Relaxed surfaces of Si10Ti2Hf4Te2Cs (Pmm2)

Miller indices refer to the conventional cell with roughly a = 3.6 Å, b = 3.6 Å, c = 26.6 Å. A slab's termination, or an adsorbate's site, needn't be the most stable one. Unless it was free, the lattice is the bulk crystal's, which may come from another functional.

A (001) slab (2 Cs, 8 Hf, 20 Si, 4 Te and 4 Ti atoms), relaxed in r2SCAN+rVV10 with the first 32 atoms held:
38
Lattice="5.1297 0 0 0.0204 5.1296 0 0 0 42.9771" pbc="T T F"
Hf 0 0 12.479
Hf 2.575 2.565 12.479
Si 1.288 1.282 14.508
Si 3.852 1.282 14.515
Si 1.298 3.847 14.515
Si 3.863 3.847 14.508
Hf 2.565 0 16.632
Hf 0.01 2.565 16.632
Si 0 0 17.383
Si 2.575 2.565 17.383
Si 3.852 1.282 18.936
Si 1.298 3.847 18.936
Hf 1.288 1.282 19.694
Hf 3.863 3.847 19.694
Si 0 0 21.797
Si 2.565 0 21.801
Si 0.01 2.565 21.801
Si 2.575 2.565 21.797
Ti 3.852 1.282 23.76
Ti 1.298 3.847 23.76
Si 1.288 1.282 24.346
Si 3.863 3.847 24.346
Si 0 0 25.92
Si 2.575 2.565 25.92
Ti 2.565 0 26.472
Ti 0.01 2.565 26.472
Si 1.288 1.282 28.463
Si 3.852 1.282 28.458
Si 1.298 3.847 28.458
Si 3.863 3.847 28.463
Hf 0 0 30.495
Hf 2.575 2.565 30.495
Cs 0 0 8.248
Te 2.565 0 11.016
Te 0.01 2.565 11.016
Te 2.565 0 31.962
Te 0.01 2.565 31.962
Cs 2.575 2.565 34.727

A (111) slab (5 Cs, 20 Hf, 50 Si, 10 Te and 10 Ti atoms), relaxed in r2SCAN+rVV10 with the first 33 atoms held:
95
Lattice="5.1297 0 0 -2.5546 26.7205 0 0 0 28.7495" pbc="T T F"
Si 1.267 6.23 12.264
Si 3.832 6.225 12.263
Hf -0.01 21.051 12.404
Si 2.555 21.799 12.477
Si -0.01 26.196 12.901
Si 2.555 26.192 12.9
Si -0.02 3.575 13.296
Ti 2.544 4.126 13.349
Si -1.298 18.82 13.478
Si 1.267 18.813 13.477
Hf -0.02 8.13 13.735
Te 2.544 9.606 13.877
Si -1.298 23.221 13.902
Hf 1.267 23.976 13.975
Cs -0.02 12.402 14.147
Ti 1.257 1.303 14.365
Si 3.822 1.885 14.421
Te 2.544 15.203 14.417
Hf -0.02 16.671 14.559
Si 1.257 5.978 14.816
Si 3.822 5.984 14.817
Hf 2.544 20.805 14.957
Si -0.02 21.553 15.029
Si -0.02 25.946 15.453
Si 2.544 25.95 15.454
Si 2.534 3.329 15.849
Ti -0.031 3.879 15.902
Si -1.308 18.567 16.03
Si 1.257 18.574 16.031
Hf 2.534 7.884 16.288
Te -0.031 9.36 16.43
Si 1.257 22.975 16.455
Hf -1.308 23.73 16.528
Cs -0.009 13.048 7.723
Si -0.011 3.925 8.238
Te 2.545 9.684 8.183
Ti 2.548 4.463 8.526
Si -1.27 19.44 8.519
Si 1.254 19.504 8.524
Si -1.257 23.633 8.674
Hf -0.019 8.506 8.882
Te 2.563 15.822 8.904
Hf 1.295 24.383 9.013
Si 3.805 2.233 9.256
Hf 0.003 17.3 9.423
Ti 1.234 1.854 9.489
Si 0.059 21.824 9.493
Si 1.243 6.366 9.715
Si 3.839 6.363 9.716
Hf 2.62 21.4 9.89
Si 0.003 26.44 10.283
Si 2.559 26.449 10.294
Si 2.564 3.701 10.861
Ti -0.043 4.307 10.901
Si -1.287 19.1 10.935
Si 1.277 19.101 10.937
Cs 2.546 12.687 11.065
Hf 2.544 8.357 11.153
Te -0.02 9.95 11.263
Si 1.206 23.368 11.346
Hf -1.316 24.187 11.434
Te -0.015 15.445 11.744
Ti 3.833 1.537 11.877
Hf 2.552 16.91 11.905
Si 1.261 2.051 11.961
Ti 3.798 1.076 16.86
Si 1.189 1.727 16.951
Te -0.026 14.869 17.037
Hf 2.539 16.443 17.146
Cs 2.538 12.111 17.212
Si 1.248 5.704 17.315
Si 3.827 5.701 17.312
Hf -0.01 20.622 17.515
Si 2.593 21.448 17.597
Si -0.024 25.727 17.928
Si 2.52 25.721 17.923
Ti 2.577 3.527 18.376
Si -1.301 18.401 18.614
Si 1.252 18.392 18.63
Si 0.01 3.172 18.716
Hf -0.02 7.519 18.805
Hf 1.206 23.523 19.071
Ti 1.242 0.822 19.284
Te 2.544 8.984 19.327
Hf -0.027 16.265 19.45
Si -1.368 22.904 19.355
Si 3.8 1.3 19.551
Si 1.263 5.339 19.717
Si 3.841 5.339 19.715
Hf 2.529 20.425 19.928
Te 2.539 15.091 20.127
Si -0.033 21.194 20.292
Si 2.544 25.541 20.34
Si -0.061 25.58 20.359
Cs -0.023 11.726 20.592

A (113) slab (5 Cs, 20 Hf, 50 Si, 10 Te and 10 Ti atoms), relaxed in r2SCAN+rVV10 with the first 33 atoms held:
95
Lattice="5.1297 0 0 -2.5343 27.6877 0 0 0 28.6198" pbc="T T F"
Si -1.288 18.156 12.37
Si 1.277 18.163 12.372
Ti 1.257 0.069 12.478
Si 3.822 0.632 12.64
Te -0.01 14.434 12.628
Hf 2.555 15.851 13.038
Hf -0.02 6.896 13.118
Si 0 25.514 13.164
Si 2.565 25.518 13.165
Te 2.544 8.32 13.53
Si 1.277 22.41 13.601
Si 1.257 4.582 13.783
Si 3.822 4.587 13.785
Hf -1.288 23.139 13.812
Hf -0.01 19.84 14.192
Si 2.534 1.787 14.31
Cs -0.02 11.018 14.31
Si 2.555 20.562 14.401
Ti -0.031 2.318 14.463
Si 1.267 17.443 14.834
Si -1.298 17.45 14.836
Ti 1.277 27.044 14.942
Te 2.544 13.721 15.092
Si -1.288 27.607 15.104
Hf -0.02 15.139 15.502
Hf 2.534 6.183 15.581
Si -0.01 24.806 15.629
Si 2.555 24.802 15.628
Te -0.031 7.608 15.993
Si -1.298 21.697 16.065
Si 1.247 3.874 16.249
Si 3.812 3.869 16.247
Hf 1.267 22.426 16.275
Te 2.548 9.291 7.927
Cs -0.014 12.698 8.104
Hf -0.017 8.037 8.432
Si 1.256 23.801 8.441
Si 2.573 26.957 8.434
Si 0.004 26.916 8.466
Si 1.264 5.77 8.929
Si 3.843 5.777 8.901
Hf -1.293 24.594 8.929
Si 2.628 22.038 9.192
Si 2.558 3.113 9.36
Hf 0.047 21.356 9.4
Ti -0.015 3.613 9.705
Si 1.211 1.188 9.832
Te 2.555 15.248 9.843
Si -1.26 18.908 9.934
Si 1.271 18.888 9.923
Ti 3.784 0.768 10.11
Hf 2.548 7.524 10.61
Hf -0.009 16.602 10.607
Si 2.569 26.2 10.741
Si -0.009 26.195 10.768
Te -0.013 9.097 11.005
Si -1.296 23.054 11.099
Si 3.835 5.233 11.349
Hf 1.296 23.82 11.313
Si 1.26 5.237 11.352
Cs 2.551 11.833 11.38
Hf 2.56 20.614 11.713
Si 0.039 2.362 11.831
Ti 2.56 2.995 12.029
Si -0.009 21.268 11.967
Si -0.035 1.165 16.698
Hf 2.552 19.167 16.707
Ti 2.532 1.598 16.842
Si 0.023 19.957 16.884
Cs 2.539 10.175 17.25
Si -1.289 16.77 17.315
Si 1.261 16.776 17.311
Ti -1.261 26.397 17.316
Si 1.269 26.98 17.462
Te -0.02 12.916 17.59
Hf -0.045 5.44 17.999
Hf 2.545 14.469 18.013
Si -0.027 24.121 18.181
Si 2.582 24.123 18.151
Si 1.25 3.118 18.649
Hf -1.328 21.688 18.639
Si 3.8 3.127 18.683
Te 2.524 6.756 18.783
Si 1.226 21.006 18.813
Hf -0.01 18.504 19.044
Ti -0.011 0.857 19.14
Si 2.543 0.433 19.302
Si 2.586 19.259 19.561
Ti 1.279 25.819 19.626
Si -1.303 16.174 19.742
Si 1.265 16.172 19.748
Si -1.277 26.221 19.983
Hf -0.023 13.906 20.185
Cs -0.032 9.288 20.543
Te 2.543 12.641 20.684

A (112) slab (5 Cs, 20 Hf, 50 Si, 10 Te and 10 Ti atoms), relaxed in r2SCAN+rVV10 with the first 31 atoms held:
95
Lattice="5.1297 0 0 0.0204 27.0873 0 0 0 28.3171" pbc="T T F"
Te 5.099 14.025 12.161
Hf 2.534 15.474 12.44
Si 1.257 22.056 12.404
Si 5.089 2.07 12.467
Hf 3.822 22.802 12.548
Ti 2.524 2.613 12.572
Hf 5.099 19.552 13.227
Hf 5.089 6.563 13.334
Ti 1.257 26.794 13.318
Si 3.801 0.281 13.428
Si 2.534 20.289 13.369
Te 2.524 8.019 13.615
Cs 5.089 10.777 14.147
Si 1.247 17.223 14.084
Si 3.812 17.23 14.085
Si 1.237 4.319 14.207
Si 3.801 4.325 14.208
Si 2.534 24.623 14.205
Si 5.099 24.627 14.206
Te 2.524 13.54 14.679
Si 3.812 21.571 14.922
Si 2.514 1.584 14.986
Hf 5.089 14.989 14.959
Ti 5.079 2.127 15.09
Hf 1.247 22.316 15.066
Hf 2.524 19.066 15.745
Ti 3.812 26.308 15.836
Hf 2.514 6.077 15.852
Si 5.089 19.804 15.887
Si 1.247 26.883 15.947
Te 5.079 7.533 16.133
Cs 5.091 11.886 7.833
Te 2.508 8.49 7.943
Si 2.537 21.417 8.209
Si 3.807 1.082 8.402
Hf 5.117 20.554 8.367
Ti 1.244 0.618 8.545
Hf 5.068 7.3 8.567
Si 1.24 18.199 9.073
Si 3.832 18.226 9.09
Si 3.796 5.093 9.226
Si 2.587 25.597 9.212
Si 5.071 25.558 9.208
Si 1.236 5.091 9.252
Te 2.528 14.58 9.315
Si 3.874 22.721 9.609
Si 2.509 2.554 9.777
Hf 5.091 15.991 9.955
Hf 1.3 23.254 10.031
Ti 5.068 2.978 10.132
Hf 2.522 20.108 10.697
Hf 2.521 6.989 10.78
Ti 3.82 0.184 10.925
Si 5.052 20.871 10.891
Si 1.28 0.739 10.992
Te 5.089 8.587 11.036
Cs 2.528 11.328 11.163
Si 1.244 17.738 11.541
Si 3.812 17.736 11.542
Si 1.238 4.779 11.712
Si 3.816 4.771 11.706
Si 2.529 25.107 11.683
Si 5.129 25.101 11.68
Si 1.222 16.771 16.611
Si 3.814 16.765 16.617
Si 1.219 3.824 16.723
Si 3.806 3.818 16.723
Si 2.527 24.144 16.729
Si 5.094 24.138 16.723
Cs 2.513 10.206 17.146
Te 5.077 12.965 17.252
Si 5.034 1.073 17.42
Si 1.294 21.03 17.402
Ti 2.506 1.61 17.477
Hf 2.506 14.544 17.515
Hf 3.829 21.82 17.593
Hf 5.073 5.556 18.319
Hf 5.045 18.67 18.265
Ti 1.267 25.896 18.283
Si 3.822 26.305 18.643
Si 2.474 19.218 18.699
Te 2.509 6.931 18.984
Si 1.245 16.406 19.098
Si 3.764 16.388 19.104
Si 1.25 3.298 19.175
Si 3.779 3.29 19.179
Si 2.521 23.755 19.21
Si 5.095 23.786 19.195
Hf 5.062 14.199 19.748
Ti 5.069 1.161 19.859
Hf 1.223 21.404 19.917
Si 2.504 0.729 19.99
Si 3.801 20.546 20.098
Te 2.501 12.986 20.346
Cs 5.074 9.619 20.486

A (113) slab (5 Cs, 20 Hf, 50 Si, 10 Te and 10 Ti atoms), relaxed in r2SCAN+rVV10 with the first 39 atoms held:
95
Lattice="5.1297 0 0 -2.5343 27.6877 0 0 0 29.8914" pbc="T T F"
Si -1.277 23.122 12.409
Si 1.267 5.3 12.593
Si 3.832 5.294 12.591
Hf 1.288 23.851 12.619
Hf 2.565 20.553 13
Si -0.02 2.5 13.118
Cs 2.555 11.731 13.118
Si 0 21.275 13.209
Ti 2.544 3.031 13.271
Si -1.288 18.156 13.642
Si 1.277 18.163 13.644
Ti 1.257 0.069 13.749
Si 3.822 0.632 13.912
Te -0.01 14.434 13.9
Hf 2.555 15.851 14.31
Hf -0.02 6.896 14.389
Si 0 25.514 14.436
Si 2.565 25.518 14.437
Te 2.544 8.32 14.801
Si 1.277 22.41 14.872
Si 1.257 4.582 15.055
Si 3.822 4.587 15.056
Hf -1.288 23.139 15.083
Hf -0.01 19.84 15.464
Si 2.534 1.787 15.581
Cs -0.02 11.018 15.582
Ti -0.031 2.318 15.735
Si 2.555 20.562 15.673
Si 1.267 17.443 16.106
Si -1.298 17.45 16.108
Ti 1.277 27.044 16.213
Te 2.544 13.721 16.364
Si -1.288 27.607 16.376
Hf -0.02 15.139 16.774
Hf 2.534 6.183 16.853
Si -0.01 24.806 16.9
Si 2.555 24.802 16.899
Te -0.031 7.608 17.265
Si -1.298 21.697 17.336
Si -0.024 3.758 8.217
Ti 2.539 4.232 8.593
Si 3.797 1.904 8.904
Ti 1.23 1.488 9.068
Te 2.54 9.391 9.201
Si 0.018 26.892 9.499
Si 2.562 26.915 9.524
Cs -0.017 12.654 9.628
Hf -0.026 8.132 9.668
Si 1.277 23.778 9.732
Si 1.236 5.881 10.121
Si 3.833 5.879 10.117
Hf -1.271 24.535 10.215
Si 2.628 22.031 10.52
Si 2.545 3.048 10.746
Hf 0.05 21.339 10.666
Ti -0.055 3.649 10.901
Te 2.552 15.188 11.203
Si -1.261 18.882 11.19
Si 1.268 18.864 11.193
Ti 3.821 0.762 11.364
Si 1.249 1.195 11.516
Hf 2.542 7.591 11.885
Hf -0.012 16.586 11.886
Si -0.003 26.219 11.952
Si 2.574 26.206 11.951
Te -0.019 9.138 12.272
Si 3.834 3.854 17.448
Si 1.248 3.849 17.457
Hf 1.274 22.413 17.581
Hf 2.542 19.168 17.981
Ti 2.588 1.533 18.093
Si 0.015 19.963 18.169
Si 0.021 1.094 18.333
Ti -1.292 26.375 18.534
Cs 2.54 10.164 18.558
Si -1.295 16.768 18.589
Si 1.258 16.774 18.583
Te -0.021 12.906 18.85
Si 1.28 26.843 18.888
Hf -0.011 5.363 19.262
Hf 2.542 14.463 19.283
Si -0.046 24.175 19.387
Si 2.548 24.206 19.36
Si 1.268 3.049 19.747
Si 3.849 3.047 19.729
Hf -1.343 21.705 19.9
Te 2.55 6.695 20.04
Si 1.21 21.013 20.099
Hf -0.016 18.499 20.323
Si 2.581 19.274 20.832
Si -1.308 16.165 21.013
Si 1.258 16.162 21.015
Hf -0.025 13.891 21.445
Cs -0.018 9.233 21.784
Te 2.541 12.623 21.946

A (112) slab (5 Cs, 20 Hf, 50 Si, 10 Te and 10 Ti atoms), relaxed in r2SCAN+rVV10 with the first 41 atoms held:
95
Lattice="5.1297 0 0 0.0204 27.0873 0 0 0 30.6133" pbc="T T F"
Ti 2.544 3.584 12.481
Hf 3.842 23.773 12.457
Hf 5.119 20.523 13.136
Ti 1.257 0.678 13.227
Hf 5.109 7.534 13.243
Si 3.822 1.253 13.338
Si 2.555 21.261 13.278
Te 2.544 8.99 13.524
Si 1.267 18.194 13.993
Si 3.832 18.201 13.994
Si 1.257 5.29 14.116
Si 3.822 5.296 14.117
Cs 5.109 11.748 14.056
Si 2.555 25.594 14.114
Si 5.119 25.598 14.115
Te 2.544 14.511 14.589
Si 3.832 22.542 14.831
Si 2.534 2.556 14.895
Hf 5.109 15.96 14.868
Ti 5.099 3.098 15
Hf 1.267 23.287 14.975
Ti 3.812 0.192 15.745
Hf 2.544 20.037 15.654
Hf 2.534 7.048 15.761
Si 5.109 20.775 15.797
Si 1.247 0.767 15.856
Te 5.099 8.505 16.042
Si 1.257 17.715 16.513
Si 3.822 17.709 16.511
Si 1.247 4.81 16.636
Si 3.812 4.805 16.635
Cs 2.534 11.262 16.574
Si 2.544 25.113 16.633
Si 5.109 25.109 16.633
Te 5.099 14.025 17.107
Si 1.257 22.056 17.35
Si 5.089 2.07 17.413
Hf 2.534 15.474 17.386
Ti 2.524 2.613 17.518
Hf 3.822 22.802 17.494
Hf 5.099 19.552 18.173
Si 3.832 2.199 8.337
Ti 1.255 1.661 8.48
Si 2.563 26.584 9.129
Si 5.085 26.569 9.124
Si 3.818 23.438 9.594
Si 2.529 3.549 9.785
Hf 1.271 24.248 10.016
Ti 5.077 3.908 10.135
Te 5.115 9.189 10.462
Cs 2.545 12.424 10.463
Si 0.042 21.746 10.487
Hf 2.596 21.087 10.735
Ti 3.816 1.195 10.839
Si 1.277 1.697 10.933
Hf 2.549 7.93 10.952
Si 1.289 18.692 11.484
Si 3.818 18.68 11.489
Si 1.272 5.729 11.558
Si 3.828 5.725 11.568
Si 2.555 26.081 11.596
Si 5.131 26.07 11.585
Te 5.107 15.024 11.835
Si 1.242 22.945 12.3
Hf 2.543 16.473 12.39
Si 5.123 3.024 12.453
Ti 1.303 26.86 18.216
Si 2.575 20.399 18.326
Hf 5.089 6.566 18.369
Si 3.842 0.16 18.586
Te 2.523 8 18.708
Si 1.263 17.25 19.042
Si 3.813 17.255 19.037
Si 1.246 4.286 19.089
Si 3.802 4.286 19.086
Si 5.124 24.702 19.144
Si 2.538 24.701 19.163
Cs 5.093 10.67 19.659
Te 2.535 13.43 19.651
Ti 5.123 2.082 19.844
Hf 5.098 15.021 19.946
Hf 1.223 22.282 19.896
Si 2.514 1.605 20.043
Si 3.773 21.622 20.159
Hf 2.544 19.136 20.602
Hf 2.513 5.882 20.814
Si 5.142 19.942 21.022
Si 1.216 3.63 21.428
Si 3.765 3.564 21.407
Te 5.08 7.269 21.486
Si 1.251 16.878 21.512
Si 3.815 16.873 21.516
Hf 2.531 14.649 22.146
Te 5.097 13.433 22.763
Cs 2.521 9.97 22.916

A (111) slab (5 Cs, 20 Hf, 50 Si, 10 Te and 10 Ti atoms), relaxed in r2SCAN+rVV10 with the first 34 atoms held:
95
Lattice="5.1297 0 0 -2.5546 26.7205 0 0 0 28.8874" pbc="T T F"
Si -0.01 26.196 12.461
Si 2.555 26.192 12.461
Si -0.02 3.575 12.857
Ti 2.544 4.126 12.91
Si -1.298 18.82 13.038
Si 1.267 18.813 13.038
Hf -0.02 8.13 13.296
Te 2.544 9.606 13.438
Si -1.298 23.221 13.463
Hf 1.267 23.976 13.536
Cs -0.02 12.402 13.708
Ti 1.257 1.303 13.926
Si 3.822 1.885 13.982
Te 2.544 15.203 13.978
Hf -0.02 16.671 14.12
Si 1.257 5.978 14.377
Si 3.822 5.984 14.377
Hf 2.544 20.805 14.518
Si -0.02 21.553 14.59
Si -0.02 25.946 15.014
Si 2.544 25.95 15.014
Si 2.534 3.329 15.41
Ti -0.031 3.879 15.463
Si -1.308 18.567 15.591
Si 1.257 18.574 15.591
Hf 2.534 7.884 15.849
Te -0.031 9.36 15.991
Si 1.257 22.975 16.016
Hf -1.308 23.73 16.089
Cs 2.534 12.156 16.261
Ti 3.812 1.057 16.479
Si 1.247 1.639 16.535
Te -0.031 14.956 16.531
Hf 2.534 16.425 16.673
Cs -0.019 12.843 7.273
Te 2.536 9.591 7.743
Si -1.317 23.608 8.184
Te 2.554 16.111 8.346
Hf -0.033 8.445 8.494
Hf 1.291 24.429 8.59
Si 3.833 2.226 8.899
Ti 1.267 1.801 9.081
Hf -0.008 17.17 9.236
Si 0.05 22.018 9.215
Si 3.829 6.305 9.342
Si 1.252 6.302 9.365
Hf 2.6 21.382 9.509
Si 0.02 26.459 9.878
Si 2.54 26.464 9.882
Si 2.534 3.83 10.138
Si -1.293 19.116 10.441
Si 1.271 19.121 10.429
Ti -0.044 4.281 10.453
Cs 2.549 12.699 10.526
Hf 2.545 8.327 10.714
Te -0.017 9.965 10.827
Si 1.248 23.396 10.936
Hf -1.294 24.175 10.975
Te -0.015 15.349 11.345
Ti 3.832 1.548 11.481
Si 1.303 2.142 11.51
Hf 2.551 16.933 11.529
Si 1.263 6.208 11.849
Si 3.836 6.196 11.844
Hf -0.02 21.08 11.945
Si 2.549 21.803 12.068
Si 1.239 5.714 16.926
Si 3.825 5.707 16.93
Hf -0.008 20.624 17.094
Si 2.589 21.441 17.167
Si -0.024 25.713 17.503
Si 2.521 25.702 17.521
Si -0.076 3.029 17.892
Ti 2.524 3.576 17.898
Si -1.301 18.385 18.112
Si 1.26 18.381 18.119
Hf -0.035 7.59 18.348
Hf 1.238 23.499 18.655
Te 2.532 9.026 18.779
Si -1.326 22.806 18.894
Ti 1.269 0.849 18.952
Hf -0.015 16.292 19.201
Si 3.835 1.233 19.312
Te 2.547 14.734 19.308
Si 1.266 5.411 19.416
Si 3.807 5.42 19.43
Hf 2.539 20.41 19.564
Cs -0.025 11.831 19.92
Si -0.017 21.087 19.934
Si -0.032 25.543 19.911
Si 2.545 25.548 19.942
Ti -0.045 3.344 20.309
Si 2.521 2.897 20.473
Si -1.3 18.239 20.532
Si 1.264 18.237 20.541

A (110) slab (4 Cs, 16 Hf, 40 Si, 8 Te and 8 Ti atoms), relaxed in r2SCAN+rVV10 with the first 30 atoms held:
76
Lattice="5.1297 0 0 0 26.5971 0 0 0 26.6392" pbc="T T F"
Si 5.109 4.087 12.037
Ti 2.544 4.639 12.037
Hf 5.109 8.662 12.037
Te 2.544 10.145 12.037
Cs 5.109 12.954 12.037
Te 2.544 15.768 12.037
Hf 5.109 17.243 12.037
Hf 2.544 21.396 12.037
Si 5.109 22.147 12.037
Si 2.544 26.565 12.037
Si 5.109 26.561 12.037
Ti 1.257 1.927 13.32
Si 3.822 2.512 13.32
Si 1.257 6.625 13.32
Si 3.822 6.63 13.32
Si 1.257 19.279 13.32
Si 3.822 19.272 13.32
Si 1.257 23.7 13.32
Hf 3.822 24.458 13.32
Si 2.534 4.087 14.602
Ti 5.099 4.639 14.602
Hf 2.534 8.662 14.602
Te 5.099 10.145 14.602
Cs 2.534 12.954 14.602
Te 5.099 15.768 14.602
Hf 2.534 17.243 14.602
Hf 5.099 21.396 14.602
Si 2.534 22.147 14.602
Si 2.534 26.561 14.602
Si 5.099 26.565 14.602
Si 1.236 23.562 8.02
Si 3.818 2.406 8.222
Ti 1.264 1.987 8.439
Si 1.246 6.443 8.398
Si 3.803 6.451 8.407
Cs 2.532 12.924 8.438
Hf 3.842 24.438 8.353
Te 5.107 16.129 8.99
Si 2.508 4.204 9.225
Te 5.093 10.063 9.214
Si 2.607 22.094 9.216
Si 2.57 -0.002 9.444
Si 5.092 0.003 9.463
Hf 2.526 8.534 9.503
Hf 0.028 21.472 9.54
Ti 5.07 4.537 9.565
Hf 2.543 17.281 9.693
Si 1.269 19.321 10.719
Si 3.822 19.324 10.707
Hf 1.26 24.409 10.738
Si 1.303 2.553 10.822
Si 1.267 6.589 10.826
Si 3.817 6.582 10.828
Si 3.8 23.633 10.788
Ti 3.838 1.947 10.858
Ti 3.854 1.972 15.83
Si 1.251 19.302 15.85
Si 3.815 19.305 15.844
Si 1.23 6.565 15.906
Si 3.837 6.567 15.893
Hf 1.23 24.445 15.905
Si 1.3 2.387 16.128
Si 3.789 23.729 16.159
Hf 5.094 8.613 16.931
Si 2.537 0.044 17.018
Si 5.093 0.009 17.003
Ti 2.538 4.594 16.976
Hf 5.112 17.333 17.144
Hf 2.521 21.455 17.119
Si 5.105 4.062 17.216
Te 2.543 15.76 17.398
Si 5.102 22.17 17.395
Te 2.53 9.759 17.647
Cs 5.104 12.946 18.23
Si 1.275 19.375 18.282
Si 3.84 19.411 18.269

A (110) slab (4 Cs, 16 Hf, 40 Si, 8 Te and 8 Ti atoms), relaxed in r2SCAN+rVV10 with the first 38 atoms held:
76
Lattice="5.1297 0 0 0 26.5971 0 0 0 25.3568" pbc="T T F"
Ti 3.832 1.927 10.755
Si 1.267 2.512 10.755
Si 1.267 6.63 10.755
Si 3.832 6.625 10.755
Si 1.267 19.272 10.755
Si 3.832 19.279 10.755
Si 3.832 23.7 10.755
Hf 1.267 24.458 10.755
Si 5.109 4.087 12.037
Ti 2.544 4.639 12.037
Hf 5.109 8.662 12.037
Te 2.544 10.145 12.037
Cs 5.109 12.954 12.037
Te 2.544 15.768 12.037
Hf 5.109 17.243 12.037
Hf 2.544 21.396 12.037
Si 5.109 22.147 12.037
Si 2.544 26.565 12.037
Si 5.109 26.561 12.037
Ti 1.257 1.927 13.32
Si 3.822 2.512 13.32
Si 1.257 6.625 13.32
Si 3.822 6.63 13.32
Si 1.257 19.279 13.32
Si 3.822 19.272 13.32
Si 1.257 23.7 13.32
Hf 3.822 24.458 13.32
Si 2.534 4.087 14.602
Ti 5.099 4.639 14.602
Hf 2.534 8.662 14.602
Te 5.099 10.145 14.602
Cs 2.534 12.954 14.602
Te 5.099 15.768 14.602
Hf 2.534 17.243 14.602
Hf 5.099 21.396 14.602
Si 2.534 22.147 14.602
Si 2.534 26.561 14.602
Si 5.099 26.565 14.602
Si 1.297 23.617 8.045
Si 3.815 2.447 8.148
Si 1.25 6.455 8.342
Si 3.803 6.462 8.349
Cs 2.542 12.943 8.344
Si 1.267 19.361 8.323
Si 3.817 19.442 8.321
Hf 3.855 24.41 8.31
Ti 1.265 1.986 8.378
Si 2.629 21.994 9.136
Si 2.503 4.202 9.202
Te 5.096 10.066 9.21
Te 5.12 15.791 9.238
Si 2.571 26.583 9.402
Si 5.103 26.586 9.423
Ti 5.067 4.555 9.539
Hf 2.531 8.565 9.462
Hf 2.56 17.324 9.464
Hf 0.058 21.486 9.484
Ti 3.851 1.969 15.831
Si 1.229 6.57 15.905
Si 3.835 6.572 15.896
Si 1.234 19.309 15.923
Si 3.827 19.317 15.915
Hf 1.206 24.453 15.913
Si 1.296 2.389 16.13
Si 3.76 23.752 16.16
Hf 5.093 8.614 16.931
Hf 5.094 17.278 16.944
Si 2.537 0.024 17.017
Si 5.088 0.024 17.009
Ti 2.533 4.601 16.975
Hf 2.521 21.434 17.051
Si 5.1 4.068 17.212
Si 5.099 22.227 17.343
Te 2.529 9.8 17.645
Te 2.529 16.117 17.664
Cs 5.094 12.938 18.157
